Relaxed structures from a DFT study of the reaction Si-N + CH3OH → Si-OCH3 + H-N of one molecule with one Si-N bond in hydrogenated amorphous silicon nitride (SiN:H) with 20% H (modelled as Si44N62H26)

They can include metastable forms, forms that only their symmetry keeps from distorting, and reference structures, such as a clean host or a free molecule. Many lattices were held, and may come from another functional. Learned potentials proposed many of the starting structures, and made any amorphous part.

A cell of the film after the reaction (1 C, 30 H, 62 N, 1 O and 44 Si atoms), relaxed in r2SCAN+rVV10:
138
Lattice="10.9457 0.0126 0.1342 0.0137 10.8447 -0.291 0.1327 -0.2902 11.6509" pbc="T T T"
N 7.499 4.066 0.029
Si 1.969 7.296 -0.029
N 9.843 9.11 0.019
Si 4.664 0.646 0.091
N 3.512 6.396 0.195
N 0.866 3.073 0.275
N 4.388 3.905 0.269
H 1.861 2.874 0.446
N 6.405 6.444 0.455
N 9.312 6.375 0.452
Si 5.998 3.225 0.586
H 7.985 10.793 0.681
Si 0.066 1.656 0.942
Si 7.818 5.564 0.881
N 1.124 0.266 1.246
Si 10.093 7.818 1.161
N 4.96 8.614 1.223
N 0.889 7.452 1.315
H 1.544 4.329 1.434
Si 3.699 5.15 1.37
N 4.524 0.484 1.799
Si 5.731 7.214 1.843
H 3.085 2.597 2.052
N 2.21 4.802 2.075
H 9.059 2.095 2.327
Si 4.338 9.81 2.308
N 5.729 3.086 2.361
H 9.329 7.985 2.387
H 7.392 8.624 2.406
N 10.051 1.968 2.543
N 4.893 5.779 2.532
Si 1.416 10.521 2.53
Si 4.308 2.027 2.601
N 7.62 5.159 2.551
N 2.707 9.375 2.634
Si 1.524 8.044 2.82
N 6.849 7.945 2.95
H 8.445 4.872 3.073
N 0.332 9.275 3.07
Si 6.07 4.627 3.163
H 0.102 4.685 3.578
Si 1.56 4.972 3.632
N 1.175 1.056 3.806
N 5.135 9.982 3.85
N 1.814 6.72 3.949
Si 10.395 1.335 4.131
N 3.913 1.653 4.235
H 9.279 7.365 4.244
Si 6.159 8.696 4.331
N 9.234 0.014 4.419
Si 10.271 9.474 4.514
N 2.216 3.721 4.708
H 4.548 7.037 4.681
Si 2.278 1.943 4.823
N 6.112 4.551 4.914
H 1.765 7.032 4.922
Si 5.1 0.669 4.976
N 6.649 1.424 4.977
N 9.567 8.002 4.984
H 3.129 4.021 5.073
N 5.414 7.352 5.128
N 7.252 9.414 5.42
Si 7.848 0.203 5.487
H 8.767 4.224 5.536
Si 6.685 3.063 5.685
N 10.582 1.861 5.8
N 8.348 3.344 5.811
N 0.198 9.877 5.795
Si 6.218 6.066 5.933
H 3.03 9.467 5.957
Si 8.332 8.219 6.155
N 2.05 1.114 6.417
N 7.778 6.633 6.547
H 0.152 9.162 6.516
N 4.67 0.657 6.61
Si 0.41 0.617 6.663
H 1.269 4.942 6.666
Si 9.265 2.289 6.776
H 0.703 3.278 6.786
H 5.256 8.757 6.843
Si 3.178 -0.078 6.936
N 8.345 0.799 7.041
H 9.833 5.207 7.024
N 5.996 3.056 7.308
C 1.281 4.04 7.28
H 2.311 3.696 7.439
N 5.475 5.788 7.44
N 8.857 8.935 7.605
H 2.637 7.282 7.66
Si 8.763 5.815 7.833
N 5.168 8.605 7.843
Si 5.187 1.68 7.927
H 0.873 6.533 7.944
H 9.739 2.933 7.993
Si 8.938 10.581 8.038
Si 6.142 4.499 8.312
N 10.517 0.42 8.361
N 3.067 6.703 8.381
Si 4.746 7.054 8.415
H 8.501 8.439 8.425
N 3.303 10.582 8.352
H 7.713 2.243 8.498
O 0.665 4.376 8.533
N 6.009 0.461 8.809
N 7.81 4.731 8.771
H 10.22 7.326 8.838
Si 4.948 9.999 8.792
Si 1.718 5.802 8.997
N 4.053 2.319 9.109
N 9.523 6.649 9.158
H 1.459 9.47 9.168
N 1.332 1.822 9.466
N 7.87 2.219 9.498
Si 2.903 1.145 9.567
N 8.294 10.454 9.722
Si 0.188 0.599 9.789
N 5.314 4.617 9.782
N 1.006 9.986 9.921
N 2.441 4.356 10.036
Si 7.061 0.848 10.089
Si 8.334 3.693 10.087
N 5.19 7.275 10.059
Si 1.018 3.371 10.151
Si 3.975 3.668 10.191
N 0.928 6.44 10.448
N 10.112 4.063 10.531
N 5.195 9.819 10.508
Si 10.23 5.926 10.568
Si 5.254 5.879 10.962
H 10.781 8.854 11.022
N 3.194 0.646 11.183
Si 4.565 8.406 11.201
Si 2.105 10.146 11.246
N 2.829 8.574 11.276
Si 9.118 10.275 11.265
N 10.176 0.835 11.386
N 6.149 1.397 11.468
H 10.056 3.865 11.54

A cell of the film with the gas or its products, at a minimum along the reaction's path (1 C, 30 H, 62 N, 1 O and 44 Si atoms), relaxed in r2SCAN+rVV10:
138
Lattice="10.9457 0.0126 0.1342 0.0137 10.8447 -0.291 0.1327 -0.2902 11.6509" pbc="T T T"
Si 1.992 7.391 -0.167
N 9.849 9.214 -0.103
N 4.441 4.039 0.141
N 3.443 6.409 0.133
N 9.367 6.464 0.205
N 6.437 6.591 0.176
N 0.83 3.194 0.436
Si 6.069 3.34 0.418
H 1.831 2.977 0.565
Si 7.848 5.696 0.64
H 7.929 0.003 0.851
Si 0.017 1.669 0.91
Si 10.106 7.882 0.983
N 1.141 0.358 1.15
N 4.991 8.693 1.055
N 0.903 7.529 1.15
Si 3.808 5.243 1.365
Si 5.852 7.339 1.632
N 4.729 0.557 1.674
H 3.234 2.424 1.695
H 0.663 4.161 1.724
H 9.568 4.451 2.046
N 5.814 3.223 2.2
H 9.387 8.013 2.243
H 7.468 8.838 2.229
Si 4.424 9.9 2.162
H 9.013 1.962 2.318
H 2.503 3.638 2.267
N 7.613 5.383 2.339
N 5.022 5.983 2.379
N 2.778 9.526 2.438
Si 1.477 10.637 2.438
N 10.02 1.935 2.492
Si 4.439 2.1 2.454
N 2.803 4.571 2.524
Si 1.625 8.171 2.611
O 0.467 4.601 2.652
N 6.945 8.118 2.737
C 10.028 4.859 2.93
Si 6.129 4.772 3.008
H 9.885 5.936 3.006
H 8 6.099 2.952
N 0.419 9.366 2.964
N 1.244 1.155 3.729
N 2.116 6.91 3.66
N 5.191 10.064 3.726
H 9.636 4.343 3.803
Si 1.7 5.113 3.818
Si 10.461 1.388 4.082
N 3.964 1.764 4.079
Si 6.25 8.786 4.164
N 9.299 0.064 4.353
H 4.745 7.046 4.381
Si 10.349 9.541 4.409
H 2.23 7.313 4.596
Si 5.14 0.76 4.846
Si 2.355 2.031 4.791
N 6.214 4.653 4.762
H 0.584 5.518 4.796
N 9.572 8.082 4.815
N 6.699 1.504 4.869
N 2.073 3.734 4.924
H 10.18 7.262 4.883
N 5.527 7.418 4.935
N 7.326 9.483 5.286
Si 7.905 0.282 5.395
H 8.789 4.316 5.518
Si 6.729 3.153 5.567
N 10.63 1.94 5.73
H 1.463 3.854 5.735
N 0.285 9.954 5.698
N 8.384 3.422 5.766
Si 6.298 6.149 5.791
H 3.076 9.541 5.845
Si 8.388 8.287 6.025
N 2.096 1.199 6.368
N 7.861 6.695 6.423
H 0.18 9.267 6.439
N 4.691 0.744 6.48
Si 0.461 0.698 6.582
Si 9.323 2.373 6.712
H 5.37 8.858 6.724
Si 3.213 -0.015 6.84
N 8.392 0.877 6.947
H 9.875 5.194 6.93
H 2.857 6.376 7.079
N 6.011 3.16 7.19
N 5.527 5.904 7.293
N 8.875 9.014 7.495
Si 8.815 5.876 7.708
N 5.176 8.697 7.708
Si 5.19 1.785 7.795
H 9.857 3.022 7.9
H 0.946 5.253 7.911
N 3.031 6.628 8.056
Si 8.964 -0.185 8.219
Si 6.174 4.61 8.195
Si 4.692 7.138 8.221
N 10.566 0.486 8.277
H 8.488 8.526 8.304
H 7.706 2.43 8.38
N 3.309 -0.18 8.55
N 6.031 0.573 8.677
N 7.84 4.839 8.684
H 10.228 7.528 8.675
Si 4.982 10.097 8.664
N 4.032 2.391 8.986
Si 1.896 5.7 8.951
N 9.641 6.745 8.955
H 1.466 9.543 9.093
N 7.974 2.318 9.353
Si 2.902 1.219 9.492
N 1.311 1.908 9.552
N 5.254 4.703 9.614
N 8.315 10.546 9.601
Si 0.18 0.659 9.726
N 1.029 10.067 9.848
Si 7.114 0.974 9.928
N 2.334 4.309 9.925
N 4.967 7.317 9.899
Si 8.522 3.775 9.961
Si 3.965 3.716 10.077
N 10.286 4.181 10.127
N 1.035 6.564 10.21
Si 10.339 5.952 10.339
Si 0.909 3.377 10.354
N 5.253 9.894 10.368
Si 5.191 5.938 10.825
H 10.796 8.99 10.908
N 3.254 0.716 11.102
Si 4.566 8.512 11.057
N 2.846 8.671 11.165
Si 2.136 10.239 11.163
Si 9.094 10.351 11.157
N 10.159 0.917 11.314
N 6.194 1.514 11.301
N 7.709 3.872 11.531
Si 4.884 0.434 11.616

A cell of the film with the gas or its products, at a minimum along the reaction's path (1 C, 30 H, 62 N, 1 O and 44 Si atoms), relaxed in r2SCAN+rVV10:
138
Lattice="10.9457 0.0126 0.1342 0.0137 10.8447 -0.291 0.1327 -0.2902 11.6509" pbc="T T T"
Si 1.921 7.378 -0.106
N 9.81 9.28 -0.046
Si 4.703 0.735 0.052
N 4.386 4.047 0.213
N 3.41 6.447 0.223
N 9.24 6.598 0.167
H 2.018 2.206 0.274
O 0.56 5.053 0.288
N 6.379 6.575 0.306
N 1.161 2.771 0.508
Si 6.034 3.368 0.475
Si 7.826 5.711 0.684
H 7.885 0.042 0.93
Si 10.037 7.934 1.007
H 9.741 4.23 1.127
N 4.959 8.701 1.14
Si 10.957 1.528 1.178
N 0.844 7.596 1.23
N 1.088 0.189 1.263
H 1.429 3.416 1.252
Si 3.746 5.25 1.402
C 10.648 4.744 1.478
Si 5.802 7.343 1.739
N 4.66 0.556 1.766
H 3.234 2.482 1.852
H 10.376 5.65 2.02
H 0.147 4.08 2.089
N 5.788 3.224 2.272
H 9.334 8.057 2.281
H 7.404 8.838 2.314
Si 4.385 9.891 2.258
H 9.045 2.062 2.396
H 2.633 3.604 2.446
N 2.519 4.621 2.425
N 7.659 5.339 2.394
N 4.991 5.936 2.462
N 10.045 1.964 2.59
Si 4.45 2.093 2.558
N 2.76 9.467 2.585
Si 1.469 10.594 2.574
Si 1.557 8.149 2.728
N 6.891 8.126 2.843
H 8.502 5.149 2.929
Si 6.155 4.771 3.077
N 0.398 9.357 3.125
N 1.244 1.169 3.809
Si 1.712 5.142 3.84
N 2.057 6.894 3.84
N 5.151 10.091 3.814
H 0.229 5.141 3.875
Si 10.451 1.408 4.186
N 3.944 1.817 4.187
H 9.383 7.464 4.267
Si 6.204 8.811 4.264
H 4.754 7.027 4.393
N 9.293 0.096 4.457
H 2.515 7.315 4.649
Si 10.342 9.569 4.564
N 6.189 4.67 4.828
Si 5.107 0.777 4.945
N 6.662 1.517 4.942
Si 2.328 2.08 4.883
N 2.051 3.833 4.998
N 5.464 7.437 5.012
N 9.63 8.106 5.017
N 7.274 9.516 5.384
Si 7.876 0.308 5.473
H 8.774 4.308 5.472
Si 6.697 3.17 5.632
N 10.629 2.002 5.814
N 8.363 3.425 5.752
H 1.404 3.934 5.788
N 0.243 10.033 5.84
Si 6.262 6.175 5.859
H 3.004 9.599 5.925
Si 8.356 8.334 6.139
N 2.072 1.274 6.465
N 7.812 6.739 6.477
N 4.657 0.763 6.571
H 0.267 9.308 6.552
Si 0.431 0.779 6.707
Si 9.287 2.423 6.764
H 5.354 8.91 6.814
Si 3.169 0.032 6.933
H 9.83 5.209 6.914
N 8.369 0.922 7.014
H 2.864 6.436 7.122
N 5.981 3.18 7.252
N 5.486 5.923 7.357
N 8.858 9.083 7.578
Si 8.795 5.894 7.728
N 5.14 8.733 7.791
Si 5.16 1.81 7.88
H 0.938 5.306 7.934
H 9.78 3.096 7.952
N 3.015 6.69 8.101
Si 8.938 -0.121 8.308
Si 6.148 4.638 8.257
Si 4.672 7.167 8.291
N 10.524 0.596 8.389
H 7.665 2.413 8.42
H 8.63 8.534 8.41
N 3.257 -0.138 8.64
H 10.319 7.454 8.632
N 7.81 4.873 8.704
Si 4.932 10.126 8.75
N 5.99 0.589 8.756
Si 1.87 5.764 8.989
N 9.645 6.762 8.95
N 4.009 2.409 9.074
H 1.395 9.615 9.139
N 7.896 2.352 9.404
Si 2.836 1.272 9.578
N 1.282 2.029 9.69
N 5.253 4.718 9.694
N 8.278 10.604 9.683
Si 0.163 0.774 9.831
N 0.984 10.137 9.91
Si 7.063 1.009 10.005
Si 8.488 3.808 9.977
N 2.342 4.391 9.952
N 4.963 7.329 9.975
Si 3.93 3.763 10.121
N 10.205 4.194 10.13
N 0.993 6.678 10.193
Si 10.309 5.965 10.378
N 5.198 9.91 10.454
Si 0.909 3.566 10.639
Si 5.166 5.952 10.905
H 10.744 9.047 10.949
Si 4.529 8.512 11.136
N 3.195 0.716 11.2
N 2.813 8.653 11.225
Si 2.091 10.192 11.228
Si 9.046 10.4 11.229
N 10.133 0.95 11.432
N 6.143 1.526 11.388
N 7.653 3.903 11.544

A cell of the film after the reaction (1 C, 30 H, 62 N, 1 O and 44 Si atoms), relaxed in r2SCAN+rVV10:
138
Lattice="10.9457 0.0126 0.1342 0.0137 10.8447 -0.291 0.1327 -0.2902 11.6509" pbc="T T T"
Si 1.919 7.378 -0.102
N 9.81 9.279 -0.048
Si 4.702 0.735 0.053
N 4.388 4.049 0.214
N 3.409 6.447 0.226
N 9.239 6.598 0.169
H 2.015 2.204 0.274
O 0.561 5.052 0.292
N 6.379 6.575 0.309
N 1.159 2.768 0.509
Si 6.035 3.368 0.476
Si 7.826 5.71 0.686
H 7.884 0.04 0.928
Si 10.036 7.934 1.008
H 9.743 4.226 1.127
N 4.957 8.702 1.141
Si 10.954 1.526 1.177
N 0.842 7.597 1.234
N 1.087 0.188 1.262
H 1.428 3.41 1.256
Si 3.746 5.251 1.404
C 10.648 4.743 1.481
Si 5.801 7.346 1.739
N 4.659 0.557 1.766
H 3.234 2.481 1.848
H 10.373 5.647 2.021
H 0.147 4.079 2.093
N 5.787 3.225 2.274
H 9.33 8.061 2.28
H 7.399 8.844 2.314
Si 4.383 9.892 2.259
H 9.039 2.049 2.394
H 2.635 3.6 2.446
N 2.523 4.617 2.429
N 7.66 5.337 2.397
N 4.992 5.938 2.466
N 10.039 1.96 2.588
Si 4.448 2.093 2.558
N 2.758 9.469 2.588
Si 1.467 10.595 2.574
Si 1.555 8.151 2.732
N 6.889 8.129 2.844
H 8.503 5.102 2.914
Si 6.155 4.77 3.079
N 0.395 9.359 3.123
N 1.241 1.172 3.806
Si 1.716 5.146 3.841
N 2.065 6.898 3.839
N 5.149 10.092 3.816
H 0.233 5.16 3.869
Si 10.447 1.407 4.185
N 3.941 1.818 4.187
H 9.374 7.463 4.263
Si 6.202 8.812 4.266
H 4.787 7.006 4.361
N 9.288 0.096 4.456
H 2.62 7.304 4.593
Si 10.336 9.569 4.561
N 6.188 4.671 4.83
Si 5.104 0.78 4.945
N 6.659 1.518 4.943
Si 2.324 2.082 4.883
N 2.045 3.834 4.998
N 5.463 7.433 5.007
N 9.623 8.106 5.012
N 7.27 9.516 5.388
Si 7.873 0.309 5.475
H 8.773 4.308 5.471
Si 6.696 3.171 5.634
N 10.626 2.001 5.812
N 8.362 3.426 5.754
H 1.401 3.938 5.79
N 0.237 10.033 5.837
Si 6.262 6.176 5.862
H 3.001 9.6 5.926
Si 8.354 8.334 6.139
N 2.069 1.274 6.464
N 7.811 6.739 6.481
H 0.287 9.303 6.541
N 4.654 0.766 6.572
Si 0.428 0.778 6.705
Si 9.286 2.423 6.764
H 5.361 8.913 6.817
Si 3.168 0.034 6.933
H 9.83 5.21 6.916
N 8.367 0.922 7.015
H 2.848 6.466 7.124
N 5.981 3.182 7.254
N 5.485 5.924 7.359
N 8.858 9.082 7.578
Si 8.796 5.895 7.73
N 5.14 8.734 7.792
Si 5.158 1.811 7.881
H 0.937 5.311 7.935
H 9.781 3.095 7.953
N 3.013 6.697 8.107
Si 8.938 -0.122 8.308
Si 6.148 4.639 8.259
Si 4.672 7.168 8.293
N 10.524 0.595 8.389
H 7.666 2.414 8.421
H 8.626 8.534 8.41
N 3.256 -0.136 8.641
H 10.318 7.456 8.635
N 7.81 4.873 8.706
N 5.989 0.591 8.757
Si 4.931 10.127 8.751
Si 1.87 5.766 8.991
N 9.645 6.762 8.953
N 4.008 2.41 9.075
H 1.396 9.616 9.138
N 7.896 2.352 9.406
Si 2.835 1.273 9.579
N 1.281 2.03 9.691
N 5.253 4.719 9.696
N 8.277 10.603 9.682
Si 0.163 0.774 9.831
N 0.985 10.137 9.909
Si 7.063 1.01 10.005
Si 8.489 3.808 9.979
N 2.343 4.393 9.954
N 4.963 7.329 9.978
Si 3.93 3.764 10.122
N 10.205 4.195 10.133
N 0.992 6.678 10.197
Si 10.309 5.965 10.38
N 5.197 9.91 10.454
Si 0.909 3.567 10.641
Si 5.166 5.951 10.908
H 10.742 9.043 10.946
Si 4.527 8.512 11.137
N 3.194 0.717 11.201
N 2.812 8.653 11.227
Si 2.09 10.192 11.228
Si 9.045 10.398 11.227
N 10.131 0.948 11.431
N 6.143 1.526 11.389
N 7.654 3.902 11.546

A cell of the film with the gas or its products, at a minimum along the reaction's path (1 C, 30 H, 62 N, 1 O and 44 Si atoms), relaxed in r2SCAN+rVV10:
138
Lattice="10.9457 0.0126 0.1342 0.0137 10.8447 -0.291 0.1327 -0.2902 11.6509" pbc="T T T"
Si 2.149 7.464 -0.173
N 9.963 9.204 -0.089
N 3.663 6.501 0.082
N 4.571 4.036 0.205
N 9.523 6.438 0.238
N 6.622 6.581 0.347
N 0.834 3.198 0.39
Si 6.205 3.361 0.492
Si 8.042 5.661 0.736
H 8.06 0.002 0.895
Si 0.14 1.731 0.927
Si 10.229 7.87 0.993
H 1.399 3.701 1.078
N 5.121 8.744 1.149
N 1.242 0.369 1.167
N 1.044 7.54 1.15
Si 3.913 5.296 1.298
H 1.706 5.478 1.491
N 4.657 0.63 1.739
Si 5.959 7.362 1.741
H 3.258 2.797 1.967
N 2.418 4.994 2.054
H 9.477 7.955 2.238
Si 4.45 9.936 2.23
H 9.161 2.191 2.322
N 5.924 3.218 2.279
N 7.858 5.291 2.435
N 5.147 5.914 2.41
H 7.583 8.808 2.361
Si 1.515 10.604 2.434
N 10.147 2.012 2.525
Si 4.459 2.188 2.525
N 2.816 9.477 2.511
Si 1.599 8.168 2.682
H 8.699 4.958 2.908
N 7.022 8.121 2.876
N 0.394 9.376 2.912
Si 6.314 4.762 3.05
H 0.259 5.024 3.363
Si 1.746 5.133 3.642
N 1.275 1.046 3.787
N 5.23 10.127 3.785
N 1.741 6.949 3.852
Si 10.508 1.386 4.089
N 4.015 1.869 4.175
H 9.48 7.4 4.21
Si 6.284 8.842 4.253
N 9.331 0.094 4.373
Si 10.395 9.566 4.41
H 4.779 7.076 4.505
N 1.761 3.648 4.636
O 3.513 5.396 4.62
H 4.187 4.687 4.676
Si 2.343 2.022 4.765
N 6.269 4.679 4.823
H 1.703 7.339 4.792
Si 5.196 0.829 4.907
N 6.761 1.553 4.921
N 9.687 8.112 4.906
H 0.817 3.548 5.016
N 5.573 7.469 5.026
Si 7.961 0.319 5.44
H 8.915 4.314 5.434
N 7.357 9.537 5.371
Si 6.823 3.189 5.623
N 10.684 1.943 5.744
N 0.339 9.973 5.692
N 8.479 3.464 5.772
Si 6.386 6.21 5.861
H 3.161 9.599 5.909
C 3.095 5.718 5.968
H 2.015 5.608 6.066
Si 8.459 8.339 6.07
H 3.391 6.743 6.162
N 2.152 1.24 6.385
H 0.256 9.26 6.412
N 4.771 0.81 6.544
N 7.948 6.736 6.455
Si 0.523 0.709 6.6
Si 9.401 2.405 6.733
H 3.571 5.036 6.667
H 5.32 8.91 6.776
Si 3.288 0.058 6.885
H 9.992 5.242 6.925
N 8.462 0.921 6.988
N 6.112 3.215 7.242
N 5.645 5.958 7.391
N 8.97 9.055 7.525
Si 8.936 5.912 7.724
N 5.26 8.765 7.78
Si 5.292 1.839 7.854
H 9.941 3.05 7.919
H 1.165 5.295 7.973
Si 9.042 -0.148 8.262
N 10.651 0.498 8.3
Si 6.31 4.647 8.265
H 8.595 8.555 8.334
H 7.837 2.405 8.424
Si 4.917 7.207 8.37
N 3.213 6.863 8.492
H 2.735 7.768 8.536
N 3.398 -0.115 8.594
N 6.127 0.633 8.737
N 7.974 4.865 8.708
H 10.321 7.586 8.714
Si 5.073 10.17 8.731
N 4.142 2.463 9.032
N 9.756 6.782 8.975
Si 2.053 5.736 9.067
H 1.621 9.65 9.085
N 8.07 2.341 9.408
Si 2.991 1.297 9.523
N 1.397 1.95 9.522
N 8.405 10.565 9.644
Si 0.284 0.688 9.745
N 5.387 4.767 9.688
N 1.146 10.095 9.865
Si 7.212 0.999 10.001
Si 8.656 3.796 9.986
N 2.465 4.341 10.013
N 5.416 7.437 9.998
N 10.408 4.215 10.084
Si 4.099 3.763 10.159
N 1.134 6.61 10.252
Si 1.022 3.388 10.393
Si 10.453 5.964 10.35
N 5.356 9.982 10.436
Si 5.439 6.021 10.88
H 10.911 8.986 10.926
N 3.34 0.788 11.121
Si 4.762 8.562 11.127
N 3.019 8.726 11.169
Si 2.256 10.29 11.179
Si 9.217 10.36 11.191
N 10.276 0.918 11.338
N 6.304 1.536 11.386
N 7.843 3.884 11.558
Si 4.943 0.511 11.677

A cell of the film with the gas or its products, at a minimum along the reaction's path (1 C, 30 H, 62 N, 1 O and 44 Si atoms), relaxed in r2SCAN+rVV10:
138
Lattice="10.9457 0.0126 0.1342 0.0137 10.8447 -0.291 0.1327 -0.2902 11.6509" pbc="T T T"
N 3.685 6.502 0.046
N 4.563 4.011 0.172
N 9.535 6.434 0.199
N 0.843 3.167 0.336
N 6.607 6.562 0.338
Si 6.212 3.368 0.455
H 8.094 10.832 0.561
Si 8.047 5.662 0.707
Si 0.157 1.71 0.888
Si 10.25 7.86 0.946
H 1.461 3.648 0.995
N 1.25 0.332 1.142
N 1.072 7.524 1.115
N 5.151 8.755 1.111
Si 3.907 5.275 1.242
H 1.706 5.484 1.297
N 4.665 0.637 1.697
Si 5.938 7.348 1.722
N 2.355 4.948 1.893
H 3.257 2.801 1.952
N 5.925 3.228 2.245
H 9.508 7.97 2.198
Si 4.483 9.943 2.192
H 9.206 2.263 2.293
H 7.593 8.753 2.344
N 7.831 5.299 2.403
N 5.087 5.912 2.408
Si 1.541 10.56 2.406
N 10.18 2.023 2.491
Si 4.474 2.197 2.483
N 2.857 9.444 2.485
Si 1.665 8.118 2.646
H 8.656 5.003 2.922
N 7.009 8.09 2.865
N 0.458 9.311 2.932
Si 6.282 4.771 3.04
H 0.09 5.033 3.172
Si 1.562 5.082 3.403
N 1.296 1.021 3.744
N 5.257 10.141 3.748
N 1.904 6.807 3.778
Si 10.533 1.392 4.051
N 4.032 1.855 4.124
H 9.457 7.466 4.161
Si 6.287 8.845 4.23
N 9.378 0.088 4.343
Si 10.445 9.566 4.412
N 1.819 3.693 4.455
H 4.721 7.143 4.522
Si 2.368 2.026 4.667
H 1.763 7.143 4.732
N 6.29 4.71 4.801
Si 5.225 0.842 4.868
N 6.787 1.568 4.879
N 9.728 8.112 4.901
N 5.544 7.496 5.021
H 0.99 3.696 5.067
N 7.383 9.543 5.323
Si 7.987 0.327 5.391
H 3.623 4.946 5.388
H 8.9 4.37 5.455
Si 6.834 3.216 5.588
N 10.719 1.986 5.692
N 8.497 3.476 5.708
N 0.396 10.008 5.676
Si 6.369 6.222 5.835
H 3.163 9.678 5.827
H 2.024 5.559 5.954
Si 8.473 8.349 6.045
C 3.083 5.452 6.184
N 2.18 1.331 6.338
H 3.491 6.434 6.366
N 7.942 6.754 6.421
H 0.313 9.313 6.415
N 4.797 0.845 6.504
Si 0.55 0.757 6.565
Si 9.417 2.428 6.678
H 5.324 8.935 6.737
Si 3.307 0.113 6.837
N 8.492 0.935 6.933
H 9.98 5.262 6.889
N 6.135 3.238 7.213
H 2.844 3.792 7.277
O 3.189 4.697 7.399
N 5.645 5.994 7.373
N 8.998 9.077 7.485
Si 8.93 5.933 7.699
N 5.31 8.797 7.744
Si 5.319 1.863 7.823
H 9.953 3.077 7.864
H 1.021 5.441 7.954
Si 9.061 -0.126 8.218
Si 6.3 4.674 8.236
N 10.667 0.53 8.258
Si 4.918 7.25 8.335
H 8.672 8.565 8.308
H 7.838 2.435 8.39
N 3.414 -0.093 8.541
N 3.202 6.989 8.497
N 6.152 0.655 8.7
N 7.971 4.885 8.681
H 10.386 7.549 8.65
Si 5.095 10.193 8.686
Si 2.107 5.717 8.915
N 9.765 6.798 8.943
H 2.819 7.86 8.867
N 4.154 2.468 9
H 1.638 9.658 9.029
N 8.099 2.349 9.366
Si 3.004 1.302 9.491
N 1.413 1.959 9.466
N 8.423 10.574 9.602
Si 0.303 0.696 9.705
N 5.398 4.77 9.671
N 1.164 10.098 9.815
Si 7.236 1.013 9.966
Si 8.666 3.811 9.951
N 10.414 4.215 10.045
N 2.457 4.349 9.981
N 5.442 7.454 9.964
Si 4.093 3.776 10.121
N 1.172 6.587 10.2
Si 1.03 3.396 10.349
Si 10.491 5.965 10.304
N 5.365 9.997 10.393
Si 5.449 6.037 10.84
H 10.926 8.97 10.872
N 3.341 0.786 11.088
Si 4.783 8.574 11.091
N 3.035 8.719 11.13
Si 2.266 10.278 11.139
Si 9.235 10.35 11.146
N 10.296 0.904 11.3
N 6.32 1.541 11.35
Si 2.294 7.154 11.414
N 7.852 3.888 11.524
N 10.12 8.908 11.52
Si 4.952 0.522 11.635

A cell of the film with the gas or its products, at a minimum along the reaction's path (1 C, 30 H, 62 N, 1 O and 44 Si atoms), relaxed in r2SCAN+rVV10:
138
Lattice="10.9457 0.0126 0.1342 0.0137 10.8447 -0.291 0.1327 -0.2902 11.6509" pbc="T T T"
Si 2.075 7.504 -0.126
N 7.637 4.202 0.008
N 9.889 9.248 -0.018
Si 4.746 0.832 0.061
N 3.572 6.555 0.072
N 4.471 4.104 0.23
N 6.541 6.638 0.337
N 0.982 3.134 0.401
N 9.438 6.464 0.359
H 1.964 2.823 0.486
Si 6.1 3.408 0.568
Si 7.909 5.693 0.854
H 8.016 0.082 0.954
Si 0.113 1.738 0.984
Si 10.155 7.916 1.077
N 5.077 8.817 1.141
N 1.213 0.383 1.23
N 0.968 7.62 1.176
H 1.697 4.417 1.325
Si 3.765 5.385 1.32
Si 5.904 7.438 1.731
N 4.567 0.654 1.765
H 3.089 2.755 2.02
N 2.28 4.966 1.989
H 7.456 8.968 2.25
N 5.75 3.259 2.319
H 9.429 8.026 2.332
Si 4.423 9.964 2.271
H 9.136 2.261 2.368
N 4.953 6.124 2.405
N 7.527 5.346 2.53
Si 1.506 10.594 2.495
N 10.122 2.074 2.565
Si 4.324 2.211 2.565
N 2.799 9.449 2.599
Si 1.542 8.142 2.723
N 7.02 8.229 2.814
N 0.383 9.381 2.987
H 8.319 5.002 3.075
Si 5.867 4.817 3.178
H 10.863 4.95 3.252
Si 1.373 5.073 3.408
N 1.238 1.051 3.825
N 1.569 6.808 3.827
N 5.273 10.166 3.808
Si 10.497 1.44 4.134
O 4.277 4.444 4.093
N 3.923 1.77 4.188
Si 6.372 8.911 4.249
H 9.449 7.502 4.251
N 9.341 0.147 4.429
N 1.608 3.7 4.524
Si 10.412 9.625 4.484
H 4.949 7.134 4.578
H 3.516 6.308 4.656
Si 2.29 2.066 4.765
H 1.331 7.094 4.777
Si 5.187 0.87 4.93
N 6.774 1.605 4.974
N 6.446 4.755 5.031
N 9.727 8.159 4.979
H 0.769 3.655 5.111
C 3.757 5.33 5.077
N 5.754 7.525 5.069
H 5.459 4.578 5.282
N 7.41 9.588 5.419
Si 7.979 0.375 5.498
H 2.847 4.91 5.492
H 8.978 4.371 5.567
N 10.699 1.97 5.803
Si 6.945 3.174 5.755
N 0.363 10.017 5.763
N 8.573 3.496 5.875
H 3.166 9.692 5.882
H 4.386 5.462 5.964
Si 6.549 6.345 6.005
Si 8.525 8.417 6.157
N 2.147 1.326 6.418
H 0.286 9.305 6.485
N 4.778 0.878 6.573
N 8.078 6.808 6.577
Si 0.538 0.753 6.659
Si 9.463 2.428 6.843
H 5.394 8.981 6.791
Si 3.287 0.131 6.892
N 8.455 0.983 7.052
H 10.036 5.26 7.085
N 6.14 3.261 7.313
H 2.872 6.788 7.262
N 5.731 6.048 7.459
N 9.007 9.125 7.61
N 5.245 8.818 7.782
Si 5.282 1.887 7.897
Si 8.981 5.951 7.863
H 9.99 3.087 8.025
H 1.09 5.391 7.953
N 3.178 6.752 8.237
Si 9.017 -0.081 8.338
N 10.623 0.565 8.346
Si 6.322 4.707 8.336
Si 4.843 7.263 8.354
H 8.669 8.594 8.416
H 7.818 2.474 8.505
N 3.373 -0.067 8.6
Si 5.038 10.212 8.745
N 6.107 0.674 8.775
N 7.98 4.906 8.808
H 10.371 7.59 8.86
Si 2.001 5.787 9.05
N 4.118 2.504 9.056
N 9.742 6.833 9.117
H 1.551 9.628 9.145
Si 2.964 1.333 9.527
N 1.372 1.987 9.515
N 8.047 2.382 9.488
N 5.36 4.803 9.721
Si 0.258 0.73 9.79
N 1.087 10.126 9.904
N 8.347 -0.226 9.998
N 2.416 4.38 9.992
N 5.227 7.467 9.995
Si 7.159 1.049 10.064
Si 8.609 3.829 10.107
Si 4.055 3.817 10.166
N 10.375 4.231 10.232
N 1.109 6.628 10.295
Si 1.001 3.416 10.398
Si 10.421 5.986 10.491
N 5.288 10.023 10.451
Si 5.345 6.067 10.902
H 10.842 9.017 11.003
N 3.273 0.835 11.144
Si 4.667 8.614 11.144
N 2.941 8.771 11.216
Si 2.198 10.322 11.213
Si 9.168 10.41 11.251
N 10.246 0.96 11.393
N 6.226 1.585 11.433
